Relaxed structures from a DFT study of the Σ13 (001) twist grain boundary in fcc Rh

They can include metastable forms and reference structures, such as a clean host or a free molecule. Learned potentials proposed many of the starting structures, and made any amorphous part.

One form of the boundary (Rh195), relaxed in r2SCAN:
195
Lattice="9.6897 0 0.0033 0 9.6897 -0.003 -2.6698 -1.1444 28.9874" pbc="T T T"
Rh 1.304 1.676 0.945
Rh 9.502 3.911 0.939
Rh 2.051 5.403 0.946
Rh 4.285 6.894 0.943
Rh 6.522 8.386 0.937
Rh 8.76 0.186 0.951
Rh 5.031 0.933 0.952
Rh 7.267 2.423 0.953
Rh 3.543 3.169 0.956
Rh 5.774 4.657 0.961
Rh 8.012 6.15 0.955
Rh 0.563 7.642 0.967
Rh 2.792 9.132 0.956
Rh 6.899 0.55 2.843
Rh 9.129 2.062 2.841
Rh 1.673 3.532 2.837
Rh 0.204 5.769 2.845
Rh 6.131 6.528 2.844
Rh 4.667 8.764 2.838
Rh 3.167 1.302 2.85
Rh 5.411 2.791 2.865
Rh 7.649 4.3 2.852
Rh 3.901 5.027 2.855
Rh 2.435 7.276 2.857
Rh 8.373 7.999 2.851
Rh 0.92 9.509 2.864
Rh 8.747 0.201 4.743
Rh 7.279 2.41 4.744
Rh 5.785 4.677 4.748
Rh 8.01 6.15 4.737
Rh 0.549 7.626 4.745
Rh 5.026 0.909 4.76
Rh 1.308 1.701 4.761
Rh 3.517 3.174 4.76
Rh -0.165 3.911 4.768
Rh 2.041 5.389 4.759
Rh 4.295 6.909 4.761
Rh 6.501 8.387 4.77
Rh 2.817 9.126 4.76
Rh 0.96 -0.196 6.533
Rh 5.382 2.808 6.53
Rh 6.857 0.587 6.636
Rh 3.169 1.307 6.609
Rh -0.525 2.015 6.646
Rh 7.65 4.228 6.577
Rh 3.958 5.082 6.592
Rh 0.093 5.787 6.643
Rh 2.376 7.214 6.585
Rh 8.381 8.078 6.579
Rh 6.245 6.519 6.665
Rh 1.696 3.622 6.777
Rh 4.627 8.679 6.769
Rh -0.233 3.606 8.676
Rh 6.526 8.661 8.666
Rh 4.293 0.572 8.81
Rh 7.99 1.288 8.835
Rh 1.985 2 8.798
Rh 1.375 5.766 8.794
Rh 4.912 6.498 8.789
Rh 0.508 -0.219 8.912
Rh 5.776 2.786 8.915
Rh 3.51 4.206 8.864
Rh 7.196 5.062 8.859
Rh 8.777 7.194 8.856
Rh 2.778 8.054 8.872
Rh 2.408 0.181 10.7
Rh 6.127 0.888 10.684
Rh 0.158 1.685 10.683
Rh 3.875 2.392 10.701
Rh 7.636 3.153 10.686
Rh 1.634 3.894 10.676
Rh 5.369 4.658 10.699
Rh -0.575 5.368 10.685
Rh 3.142 6.133 10.707
Rh 6.865 6.893 10.683
Rh 0.911 7.604 10.698
Rh 4.658 8.367 10.676
Rh 8.338 9.11 10.684
Rh 0.543 -0.197 12.573
Rh 4.258 0.53 12.6
Rh 7.987 1.284 12.594
Rh 2.027 2.047 12.599
Rh 5.743 2.77 12.577
Rh -0.206 3.515 12.606
Rh 3.505 4.282 12.593
Rh 7.254 5.008 12.582
Rh 1.262 5.749 12.6
Rh 5.023 6.513 12.595
Rh -0.968 7.258 12.588
Rh 2.78 7.98 12.588
Rh 6.49 8.748 12.608
Rh 2.396 0.167 14.477
Rh 6.126 0.913 14.511
Rh 0.16 1.658 14.494
Rh 3.888 2.405 14.49
Rh 7.613 3.149 14.486
Rh 1.649 3.898 14.52
Rh 5.381 4.638 14.468
Rh -0.584 5.388 14.502
Rh 3.141 6.132 14.498
Rh 6.87 6.878 14.494
Rh 0.904 7.624 14.477
Rh 4.634 8.369 14.51
Rh -1.33 9.113 14.491
Rh 0.54 -0.212 16.38
Rh 4.25 0.556 16.4
Rh 7.998 1.279 16.4
Rh 2.007 2.024 16.393
Rh 5.768 2.787 16.388
Rh -0.224 3.528 16.406
Rh 3.525 4.254 16.395
Rh 7.236 5.021 16.382
Rh 1.287 5.767 16.411
Rh 5.003 6.489 16.389
Rh -0.957 7.252 16.394
Rh 2.772 8.006 16.388
Rh 6.487 8.734 16.415
Rh -1.308 -0.574 18.304
Rh 2.372 0.169 18.312
Rh 6.119 0.932 18.29
Rh 0.165 1.643 18.305
Rh 3.888 2.404 18.281
Rh 7.605 3.168 18.303
Rh 1.661 3.878 18.289
Rh 5.396 4.642 18.312
Rh -0.606 5.383 18.302
Rh 3.155 6.145 18.287
Rh 6.871 6.852 18.305
Rh 0.902 7.648 18.304
Rh 4.622 8.355 18.288
Rh 4.252 0.482 20.116
Rh -1.748 1.343 20.132
Rh -0.167 3.474 20.129
Rh 3.52 4.33 20.124
Rh 1.254 5.751 20.073
Rh 6.522 8.755 20.076
Rh 2.117 2.038 20.199
Rh 5.655 2.771 20.194
Rh 5.045 6.536 20.19
Rh -0.96 7.248 20.153
Rh 2.736 7.964 20.178
Rh 0.504 -0.125 20.322
Rh 7.263 4.93 20.312
Rh 2.402 -0.142 22.219
Rh 5.334 4.914 22.211
Rh 0.784 2.017 22.323
Rh 6.936 2.749 22.345
Rh 7.555 6.522 22.342
Rh -1.351 0.459 22.409
Rh 4.654 1.322 22.403
Rh 3.072 3.455 22.396
Rh -0.62 4.308 22.411
Rh 3.861 7.23 22.379
Rh 0.173 7.949 22.352
Rh 1.648 5.729 22.458
Rh 6.07 8.732 22.455
Rh 4.212 -0.59 24.228
Rh 0.529 0.15 24.218
Rh 6.481 0.91 24.242
Rh 2.734 1.627 24.227
Rh 4.988 3.148 24.228
Rh 1.245 3.86 24.24
Rh 7.194 4.626 24.22
Rh 3.513 5.363 24.228
Rh -0.249 6.126 24.244
Rh 5.722 6.835 24.227
Rh 2.003 7.627 24.228
Rh -1.717 8.335 24.245
Rh -0.98 2.386 24.251
Rh 6.11 -0.973 26.124
Rh 2.362 -0.228 26.15
Rh -1.343 0.537 26.136
Rh 4.595 1.26 26.131
Rh 0.899 2.008 26.144
Rh 6.825 2.767 26.143
Rh 3.129 3.51 26.133
Rh -0.619 4.237 26.136
Rh 1.619 5.745 26.123
Rh -2.099 6.474 26.147
Rh 3.863 7.234 26.138
Rh 0.131 7.986 26.145
Rh 5.357 5.004 26.151
Rh 4.238 -0.596 28.032
Rh 6.467 0.894 28.021
Rh 2.745 1.642 28.045
Rh -0.983 2.386 28.033
Rh 4.979 3.133 28.042
Rh 1.256 3.88 28.027
Rh -2.472 4.626 28.049
Rh 3.487 5.367 28.032
Rh -0.237 6.113 28.035
Rh 5.726 6.86 28.043
Rh 1.999 7.603 28.036
Rh -1.73 8.351 28.037
Rh 0.508 0.15 28.051

One form of the boundary (Rh195), relaxed in r2SCAN:
195
Lattice="9.6897 0 -0.0037 0 9.6897 0.0052 2.6815 1.0736 28.9875" pbc="T T T"
Rh 8.013 1.304 0.938
Rh 0.56 2.795 0.943
Rh 2.794 4.286 0.946
Rh 5.032 5.779 0.939
Rh 3.541 8.013 0.945
Rh 2.053 0.558 0.955
Rh 4.282 2.047 0.967
Rh 6.522 3.54 0.955
Rh 8.76 5.033 0.961
Rh 1.302 6.521 0.956
Rh 7.268 7.267 0.952
Rh 9.504 8.757 0.953
Rh 5.775 9.504 0.952
Rh 9.868 0.926 2.838
Rh 8.403 3.162 2.845
Rh 4.64 3.921 2.845
Rh 3.173 6.158 2.837
Rh 5.406 7.628 2.841
Rh 7.636 9.139 2.843
Rh 3.924 0.179 2.859
Rh 6.161 1.691 2.852
Rh 2.411 2.413 2.856
Rh 0.945 4.662 2.855
Rh 6.885 5.39 2.851
Rh 9.123 6.897 2.865
Rh 1.677 8.388 2.85
Rh 4.295 2.064 4.746
Rh 6.525 3.54 4.737
Rh 8.749 5.014 4.748
Rh 7.255 7.279 4.743
Rh 5.787 9.488 4.744
Rh 2.027 0.564 4.755
Rh 8.035 1.302 4.769
Rh 0.55 2.779 4.762
Rh 2.804 4.3 4.758
Rh 5.011 5.779 4.768
Rh 1.328 6.516 4.76
Rh 3.537 7.989 4.761
Rh 9.508 8.781 4.76
Rh 9.153 6.884 6.529
Rh 3.885 9.888 6.534
Rh 6.155 1.614 6.575
Rh 2.468 2.477 6.588
Rh 4.753 3.903 6.645
Rh 0.886 4.609 6.588
Rh 6.887 5.463 6.581
Rh 5.365 7.673 6.649
Rh 1.68 8.381 6.609
Rh 7.673 9.101 6.633
Rh 8.291 3.17 6.662
Rh 9.908 1.008 6.777
Rh 3.149 6.064 6.77
Rh 8.013 0.999 8.673
Rh 5.082 6.054 8.668
Rh 9.629 3.159 8.784
Rh 3.477 3.89 8.798
Rh 2.862 7.66 8.799
Rh 6.554 8.371 8.835
Rh 10.243 9.088 8.806
Rh 2.074 1.601 8.868
Rh 5.762 2.463 8.859
Rh 7.343 4.595 8.856
Rh 1.343 5.45 8.868
Rh 8.765 6.87 8.915
Rh 4.343 9.874 8.918
Rh 6.202 0.548 10.685
Rh 9.883 1.291 10.675
Rh 3.938 2.052 10.698
Rh 7.675 2.766 10.684
Rh 1.708 3.524 10.707
Rh 5.425 4.291 10.684
Rh 9.17 4.999 10.698
Rh 3.217 5.764 10.677
Rh 6.904 6.504 10.685
Rh 10.664 7.266 10.697
Rh 4.692 7.972 10.682
Rh 8.412 8.769 10.685
Rh 2.442 9.477 10.701
Rh 8.051 0.909 12.607
Rh 2.069 1.677 12.589
Rh 5.819 2.4 12.587
Rh 9.517 3.145 12.596
Rh 3.588 3.908 12.6
Rh 7.287 4.65 12.582
Rh 1.344 5.375 12.592
Rh 5.057 6.142 12.607
Rh 8.796 6.889 12.577
Rh 2.824 7.61 12.599
Rh 6.551 8.374 12.594
Rh 10.283 9.127 12.6
Rh 4.306 9.856 12.573
Rh 6.18 0.544 14.494
Rh 9.906 1.289 14.51
Rh 3.946 2.034 14.477
Rh 7.67 2.78 14.494
Rh 1.709 3.526 14.499
Rh 5.434 4.27 14.501
Rh 9.159 5.019 14.469
Rh 3.201 5.759 14.519
Rh 6.926 6.509 14.487
Rh 10.651 7.253 14.489
Rh 4.691 7.999 14.494
Rh 8.414 8.744 14.511
Rh 2.454 9.49 14.478
Rh 8.054 0.923 16.415
Rh 2.077 1.651 16.388
Rh 5.809 2.405 16.394
Rh 9.536 3.169 16.389
Rh 3.564 3.89 16.411
Rh 7.303 4.637 16.381
Rh 11.016 5.404 16.395
Rh 5.073 6.129 16.406
Rh 8.772 6.871 16.388
Rh 2.843 7.634 16.392
Rh 6.542 8.379 16.401
Rh 10.291 9.101 16.399
Rh 4.309 9.869 16.381
Rh 9.918 1.302 18.287
Rh 3.948 2.01 18.303
Rh 7.668 2.806 18.305
Rh 1.696 3.512 18.291
Rh 5.456 4.275 18.303
Rh 9.143 5.015 18.311
Rh 3.19 5.78 18.29
Rh 6.935 6.488 18.304
Rh 10.652 7.255 18.281
Rh 4.685 8.013 18.304
Rh 8.422 8.726 18.29
Rh 2.477 9.487 18.313
Rh 6.158 10.231 18.303
Rh 8.017 0.905 20.07
Rh 3.595 3.909 20.073
Rh 11.017 5.329 20.12
Rh 5.017 6.183 20.132
Rh 6.598 8.316 20.129
Rh 10.286 9.178 20.12
Rh 2.117 1.691 20.182
Rh 5.806 2.408 20.153
Rh 9.498 3.119 20.189
Rh 8.884 6.888 20.19
Rh 2.731 7.62 20.204
Rh 7.278 4.725 20.32
Rh 4.347 9.779 20.315
Rh 9.211 4.714 22.218
Rh 2.452 9.771 22.211
Rh 6.995 3.106 22.339
Rh 7.607 6.875 22.343
Rh 4.069 7.609 22.326
Rh 4.687 1.678 22.355
Rh 10.68 2.398 22.379
Rh 5.473 5.316 22.407
Rh 11.474 6.169 22.399
Rh 9.892 8.302 22.4
Rh 6.205 9.165 22.413
Rh 8.475 0.891 22.454
Rh 3.207 3.894 22.459
Rh 6.573 1.291 24.244
Rh 2.852 1.998 24.228
Rh 8.823 2.79 24.227
Rh 5.105 3.5 24.245
Rh 11.032 4.263 24.228
Rh 7.349 5 24.22
Rh 3.611 5.765 24.24
Rh 9.556 6.479 24.23
Rh 11.81 8 24.226
Rh 8.065 8.714 24.242
Rh 4.325 9.476 24.219
Rh 10.333 10.215 24.233
Rh 5.835 7.239 24.251
Rh 4.724 1.639 26.145
Rh 10.683 2.391 26.138
Rh 6.954 3.151 26.147
Rh 3.237 3.881 26.123
Rh 5.475 5.388 26.137
Rh 11.415 6.117 26.132
Rh 7.72 6.858 26.143
Rh 3.957 7.617 26.143
Rh 9.949 8.366 26.132
Rh 6.199 9.088 26.135
Rh 8.436 10.599 26.129
Rh 9.187 4.621 26.151
Rh 2.493 9.853 26.15
Rh 6.586 1.274 28.036
Rh 2.856 2.022 28.035
Rh 8.819 2.765 28.043
Rh 5.092 3.512 28.036
Rh 11.058 4.258 28.032
Rh 7.328 5 28.049
Rh 3.6 5.746 28.027
Rh 9.566 6.493 28.042
Rh 5.838 7.239 28.033
Rh 11.8 7.983 28.045
Rh 8.078 8.732 28.021
Rh 10.308 10.221 28.033
Rh 4.348 9.475 28.05

One form of the boundary (Rh180), relaxed in r2SCAN:
180
Lattice="9.6897 0 -0.0005 0 9.6897 -0.0075 -2.2141 2.2977 26.9504" pbc="T T T"
Rh 2.049 0.554 0.943
Rh 4.274 2.07 0.929
Rh 1.287 6.536 0.944
Rh 3.553 7.99 0.944
Rh 5.779 9.507 0.946
Rh 8.001 1.303 0.959
Rh 0.549 2.783 0.968
Rh 6.543 3.538 0.951
Rh 2.774 4.295 0.952
Rh 8.763 5.032 0.959
Rh 5.044 5.765 0.961
Rh 7.284 7.27 0.96
Rh 9.509 8.768 0.952
Rh 6.135 1.698 2.842
Rh 2.413 2.415 2.849
Rh 4.666 3.914 2.835
Rh 3.156 6.15 2.839
Rh 1.685 8.371 2.84
Rh 3.913 9.875 2.808
Rh 0.172 0.941 2.86
Rh 8.38 3.161 2.884
Rh 0.932 4.655 2.874
Rh 6.895 5.407 2.874
Rh 9.136 6.906 2.872
Rh 5.42 7.643 2.856
Rh 7.655 9.127 2.854
Rh 2 0.548 4.65
Rh 5.825 9.515 4.642
Rh 8.013 1.348 4.739
Rh 4.274 1.955 4.721
Rh 2.863 4.237 4.661
Rh 8.758 5.038 4.663
Rh 4.957 5.824 4.665
Rh 3.552 8.107 4.713
Rh -0.188 8.708 4.743
Rh 6.443 3.568 4.823
Rh 1.383 6.504 4.815
Rh 0.557 2.928 4.917
Rh 7.257 7.138 4.918
Rh 0.119 1.001 6.528
Rh 7.704 9.062 6.528
Rh 6.422 1.692 6.77
Rh 4.267 3.304 6.85
Rh 8.131 3.835 6.837
Rh -0.291 6.275 6.828
Rh 1.433 8.399 6.761
Rh 2.848 1.018 6.927
Rh 1.906 4.667 6.878
Rh 5.943 5.433 6.878
Rh 3.582 6.797 6.862
Rh 4.987 9.09 6.929
Rh 4.665 1.337 8.746
Rh 8.437 2.013 8.653
Rh 2.413 2.842 8.725
Rh 6.185 3.534 8.693
Rh 0.182 4.305 8.731
Rh 3.925 5.049 8.738
Rh 7.669 5.794 8.73
Rh 1.659 6.565 8.695
Rh 5.439 7.26 8.721
Rh -0.589 8.088 8.657
Rh 3.177 8.763 8.745
Rh 6.878 9.532 8.82
Rh 0.967 10.263 8.821
Rh 2.812 0.95 10.643
Rh 6.544 1.709 10.639
Rh 0.565 2.457 10.61
Rh 4.306 3.182 10.629
Rh 8.018 3.928 10.611
Rh 2.067 4.689 10.618
Rh 5.781 5.41 10.614
Rh -0.165 6.177 10.614
Rh 3.542 6.92 10.629
Rh 7.278 7.642 10.608
Rh 1.304 8.397 10.637
Rh 5.036 9.155 10.643
Rh 8.764 9.894 10.625
Rh 4.674 1.321 12.536
Rh 8.396 2.086 12.526
Rh 2.433 2.82 12.522
Rh 6.153 3.553 12.521
Rh 0.199 4.321 12.521
Rh 3.923 5.05 12.527
Rh 7.644 5.787 12.51
Rh 1.699 6.55 12.529
Rh 5.414 7.285 12.52
Rh -0.549 8.015 12.523
Rh 3.174 8.781 12.531
Rh 6.913 9.517 12.536
Rh 0.93 10.271 12.519
Rh 6.544 1.696 14.433
Rh 0.561 2.449 14.416
Rh 4.3 3.185 14.421
Rh 8.023 3.951 14.429
Rh 2.06 4.682 14.432
Rh 5.776 5.416 14.423
Rh -0.17 6.179 14.442
Rh 3.552 6.916 14.425
Rh 7.275 7.645 14.431
Rh 1.321 8.414 14.431
Rh 5.041 9.147 14.43
Rh -0.922 9.881 14.426
Rh 2.8 10.645 14.416
Rh -1.289 2.073 16.327
Rh 2.438 2.812 16.309
Rh 6.171 3.57 16.315
Rh 0.196 4.325 16.344
Rh 3.932 5.047 16.323
Rh 7.639 5.79 16.338
Rh 1.693 6.556 16.338
Rh 5.407 7.277 16.334
Rh -0.544 8.039 16.341
Rh 3.168 8.785 16.323
Rh 6.909 9.51 16.342
Rh 0.93 10.258 16.313
Rh 4.663 11.016 16.309
Rh 6.507 1.704 18.131
Rh 0.596 2.434 18.132
Rh 4.298 3.204 18.207
Rh 2.036 4.706 18.231
Rh -0.195 6.173 18.222
Rh 3.549 6.918 18.214
Rh 7.292 7.662 18.221
Rh 5.062 9.124 18.227
Rh 2.81 10.629 18.206
Rh 8.063 3.878 18.295
Rh 5.815 5.402 18.257
Rh 1.289 8.432 18.259
Rh -0.963 9.954 18.299
Rh 2.487 2.876 20.023
Rh 4.626 10.949 20.025
Rh 3.892 5.169 20.09
Rh 7.765 5.691 20.124
Rh 1.532 6.533 20.074
Rh 5.568 7.299 20.074
Rh -0.657 8.131 20.115
Rh 3.207 8.662 20.102
Rh 6.041 3.568 20.191
Rh 1.052 10.275 20.182
Rh -0.23 2.904 20.424
Rh 7.356 10.965 20.424
Rh 0.217 4.829 22.034
Rh 6.917 9.038 22.035
Rh 6.092 5.463 22.137
Rh 1.031 8.399 22.129
Rh 7.663 3.259 22.209
Rh 3.922 3.86 22.239
Rh 3.2 10.011 22.231
Rh -0.539 10.619 22.213
Rh 1.649 2.451 22.31
Rh 2.517 6.143 22.287
Rh -1.284 6.929 22.289
Rh 4.611 7.729 22.291
Rh 5.474 11.418 22.302
Rh 3.561 2.091 24.144
Rh -0.181 2.839 24.098
Rh 5.789 3.595 24.112
Rh 2.055 4.323 24.097
Rh -1.662 5.06 24.08
Rh 4.318 5.817 24.113
Rh 0.579 6.559 24.078
Rh 6.542 7.311 24.078
Rh 2.808 8.053 24.117
Rh -0.906 8.806 24.068
Rh 5.062 9.551 24.103
Rh 1.339 10.268 24.11
Rh 7.302 11.026 24.092
Rh 1.695 2.459 26.006
Rh -2.034 3.198 26
Rh 3.921 3.977 26.008
Rh 0.19 4.697 25.992
Rh 6.187 5.43 26.008
Rh 2.43 6.202 25.991
Rh -1.289 6.935 25.993
Rh 4.7 7.671 26
Rh 0.932 8.428 26.002
Rh 6.926 9.184 25.984
Rh 3.2 9.897 26.023
Rh -0.526 10.663 25.993
Rh 5.425 11.412 26.009

The cleaved cell (Rh8), relaxed in r2SCAN:
8
Lattice="2.2361 1.4907 0 -1.4907 2.2361 0 0 0 28.2025" pbc="T T F"
Rh 0.379 1.87 7.52
Rh 0.007 0.007 9.338
Rh 0.379 1.87 11.245
Rh 0.007 0.007 13.156
Rh 0.379 1.87 15.047
Rh 0.007 0.007 16.958
Rh 0.379 1.87 18.865
Rh 0.007 0.007 20.682
